Relaxed surfaces of Ti2Si (P-62m)

Miller indices refer to the conventional cell with roughly a = 6.7 Å, c = 3.6 Å. A slab's termination, or an adsorbate's site, needn't be the most stable one. Unless it was free, the lattice is the bulk crystal's, which may come from another functional.

A (0001) slab (9 Si and 18 Ti atoms), relaxed in RPBE with the first 9 atoms held:
27
Lattice="6.9291 0 0 -3.4645 6.0008 0 0 0 23.4418" pbc="T T F"
Ti 5.137 0 10.847
Ti 0.896 1.552 10.847
Si 3.465 2 10.847
Si 0 4.001 10.847
Ti -2.568 4.448 10.847
Si 0 0 12.595
Ti 2.791 0 12.595
Ti -1.395 2.417 12.595
Ti 2.069 3.584 12.595
Ti 5.056 0 7.312
Ti 0.936 1.622 7.312
Ti -2.528 4.379 7.312
Si 3.465 2 7.479
Si 0 4.001 7.479
Si 0 0 9.017
Ti 2.781 0 9.124
Ti -1.391 2.409 9.124
Ti 2.074 3.592 9.124
Si 3.465 2 14.342
Si 0 4.001 14.342
Ti 5.163 0 14.37
Ti 0.883 1.53 14.37
Ti -2.581 4.471 14.37
Ti 2.731 0 15.813
Ti -1.366 2.365 15.813
Ti 2.099 3.636 15.813
Si 0 0 16.286

A (0001) slab with CO added as an adsorbate (1 C, 1 O, 9 Si and 18 Ti atoms), relaxed in RPBE with the first 18 atoms held:
29
Lattice="6.9291 0 0 -3.4645 6.0008 0 0 0 23.4418" pbc="T T F"
Si 0 0 5.906
Ti 2.731 0 6.379
Ti -1.366 2.365 6.379
Ti 2.099 3.636 6.379
Ti 5.163 0 7.821
Ti 0.883 1.53 7.821
Ti -2.581 4.471 7.821
Si 3.465 2 7.85
Si 0 4.001 7.85
Si 0 0 9.597
Ti 2.791 0 9.597
Ti -1.395 2.417 9.597
Ti 2.069 3.584 9.597
Ti 5.137 0 11.345
Ti 0.896 1.552 11.345
Si 3.465 2 11.345
Si 0 4.001 11.345
Ti -2.568 4.448 11.345
Ti 2.724 0 13.036
Ti -1.368 2.384 13.041
Ti 2.097 3.617 13.041
Si 0.016 0 13.147
Si 3.466 2 14.596
Si 0.001 4.001 14.596
Ti 5.168 0 14.982
Ti 0.85 1.539 15.023
Ti 4.314 4.462 15.023
C 6.754 0 16.115
O 1.112 0 16.475

A (0001) slab with CO added as an adsorbate (1 C, 1 O, 9 Si and 18 Ti atoms), relaxed in RPBE with the first 18 atoms held:
29
Lattice="6.9291 0 0 -3.4645 6.0008 0 0 0 23.4418" pbc="T T F"
Ti 5.056 0 6.062
Ti 0.936 1.622 6.062
Ti -2.528 4.379 6.062
Si 3.465 2 6.229
Si 0 4.001 6.229
Si 0 0 7.767
Ti 2.781 0 7.874
Ti -1.391 2.409 7.874
Ti 2.074 3.592 7.874
Ti 5.137 0 9.597
Ti 0.896 1.552 9.597
Si 3.465 2 9.597
Si 0 4.001 9.597
Ti -2.568 4.448 9.597
Si 0 0 11.345
Ti 2.791 0 11.345
Ti -1.395 2.417 11.345
Ti 2.069 3.584 11.345
Si 3.393 2.044 13.14
Si -0.051 3.958 13.077
Ti -2.574 4.481 13.14
Ti 1.718 5.997 13.064
Ti 0.86 1.534 13.154
Ti 5.466 2.157 14.701
Ti -0.432 5.938 14.725
Ti 1.926 3.92 14.776
Si 0.104 0.015 15.013
C 5.114 0.1 15.383
O 0.886 5.114 16.105
